Relaxed structures: K0.5Na0.5TaO3/PbSnO3 on Ba0.5Pb0.5TiO3(001)

Each layer is strained to the substrate's lattice, and an alloy is one ordered cell. In a superlattice, the layers' middles were held while the interfaces relaxed.

Bulk PbSnO3, strained in its (001) plane, started from a⁻a⁻c⁺ tilts (PbSnO3), relaxed in r2SCAN:
{"group": "Pnma", "cell": {"a": 5.606, "b": 8.392, "c": 5.606}, "sites": [["O", "4c", 0.0061, 0.25, 0.0482], ["O", "8d", 0.2015, 0.0192, 0.701], ["Pb", "4c", 0.0177, 0.75, 0.5056], ["Sn", "4a", 0, 0, 0]]}

Bulk PbSnO3, strained in its (001) plane, started from a⁻a⁻c⁻ tilts (PbSnO3), relaxed in r2SCAN:
{"group": "C2/c", "cell": {"a": 10.062, "b": 5.606, "c": 5.606, "beta": 123.42}, "sites": [["O", "4e", 0, 0.285, 0.75], ["O", "8f", 0.2398, 0.0522, 0.6879], ["Pb", "4e", 0, 0.2607, 0.25], ["Sn", "4c", 0.25, 0.25, 0]]}

A superlattice of the two layers (5 K, 6 Na, 72 O, 13 Pb, 13 Sn and 11 Ta atoms), relaxed in r2SCAN:
120
Lattice="5.606 0 0 0 5.606 0 0 -0.2093 49.1181" pbc="T T T"
Ta 0.02 0.002 0.016
O 4.46 4.025 0.067
K 2.824 -0.003 1.986
O 0.054 0.07 1.961
O 2.731 2.772 2.013
Na 0.028 2.806 2.058
Ta 2.809 2.81 3.948
O 4.222 4.203 3.927
Ta 0.013 0.013 3.986
O 1.388 1.414 4.019
O 4.223 1.417 3.966
O 1.382 4.201 3.974
K 2.807 0.003 5.953
O 5.593 -0.013 5.952
Na 0.004 2.815 5.957
O 2.818 2.818 5.952
Ta 0 0 7.936
O 1.389 1.414 7.936
O 4.216 1.413 7.936
Ta 2.803 2.803 7.936
O 1.39 4.193 7.936
O 4.217 4.192 7.936
O 0 0 9.92
K 2.803 0 9.92
Na 0 2.803 9.92
O 2.803 2.802 9.92
Ta 0 0 11.904
O 1.389 1.414 11.904
O 4.216 1.413 11.904
Ta 2.803 2.803 11.904
O 1.39 4.193 11.904
O 4.217 4.192 11.904
O 0 0 13.888
K 2.803 0 13.888
Na 0 2.803 13.888
O 2.803 2.804 13.888
O 1.381 1.415 15.837
Ta 0.004 0.003 15.875
O 4.208 1.413 15.878
Ta 2.799 2.798 15.876
O 1.382 4.193 15.874
O 4.211 4.192 15.911
Na 0.02 2.797 17.835
K 2.801 -0.006 17.852
O 0.039 0.054 17.862
O 2.725 2.756 17.861
O 4.251 4.138 19.71
O 4.161 1.351 19.837
Ta 2.812 2.807 19.85
O 1.426 4.222 19.848
Ta 5.599 -0.008 19.851
O 1.35 1.432 19.953
O 2.937 2.893 21.818
O 5.475 5.457 21.817
Na 5.557 2.853 21.899
Pb 2.785 0.008 21.98
O 1.106 1.669 23.679
Sn 5.593 -0.017 23.903
O 3.879 1.072 23.922
Sn 2.792 2.79 23.903
O 1.706 4.504 23.898
O 4.471 3.91 24.056
Pb 2.75 0.011 26.012
O 0.175 0.122 26.004
O 2.615 2.622 26.005
Pb 0.045 2.725 25.998
O 3.92 4.441 27.999
Sn 0.001 -0.043 28.111
O 4.504 1.655 28.067
Sn 2.801 2.752 28.111
O 1.11 3.868 28.133
O 1.694 1.061 28.251
Pb 2.863 -0.1 30.225
O 2.991 2.82 30.216
Pb 5.551 2.781 30.206
O 5.424 5.459 30.216
O 1.109 1.612 32.236
O 1.694 4.415 32.236
Sn 0 -0.08 32.322
Sn 2.803 2.723 32.322
O 3.912 1.03 32.407
O 4.497 3.833 32.407
O 0.196 -0.097 34.421
Pb 2.743 -0.097 34.421
Pb 0.06 2.706 34.421
O 2.607 2.706 34.421
O 4.497 1.58 36.435
O 3.912 4.383 36.435
Sn 0 -0.113 36.521
Sn 2.803 2.69 36.521
O 1.694 0.997 36.607
O 1.109 3.8 36.607
Pb 2.863 -0.129 38.62
O 5.41 -0.129 38.62
O 2.999 2.674 38.62
Pb 5.546 2.674 38.62
O 1.108 1.545 40.61
Sn 5.603 -0.148 40.722
Sn 2.801 2.656 40.72
O 1.689 4.345 40.674
O 3.904 0.957 40.781
O 4.491 3.769 40.82
Pb 2.749 -0.117 42.806
O 0.179 -0.037 42.824
O 2.631 2.514 42.823
Pb 0.057 2.59 42.834
O 3.92 4.322 44.8
Sn 0.009 -0.182 44.929
O 4.517 1.522 44.906
Sn 2.814 2.625 44.918
O 1.109 3.722 44.945
O 1.709 0.926 45.051
Pb 5.564 2.648 47.027
O 2.991 2.756 47.001
O 5.497 5.293 47.029
Pb 2.852 5.361 47.013
O 4.085 0.996 49.007
O 1.236 1.326 48.96
O 1.57 4.197 48.988
Sn 2.823 2.595 49.1
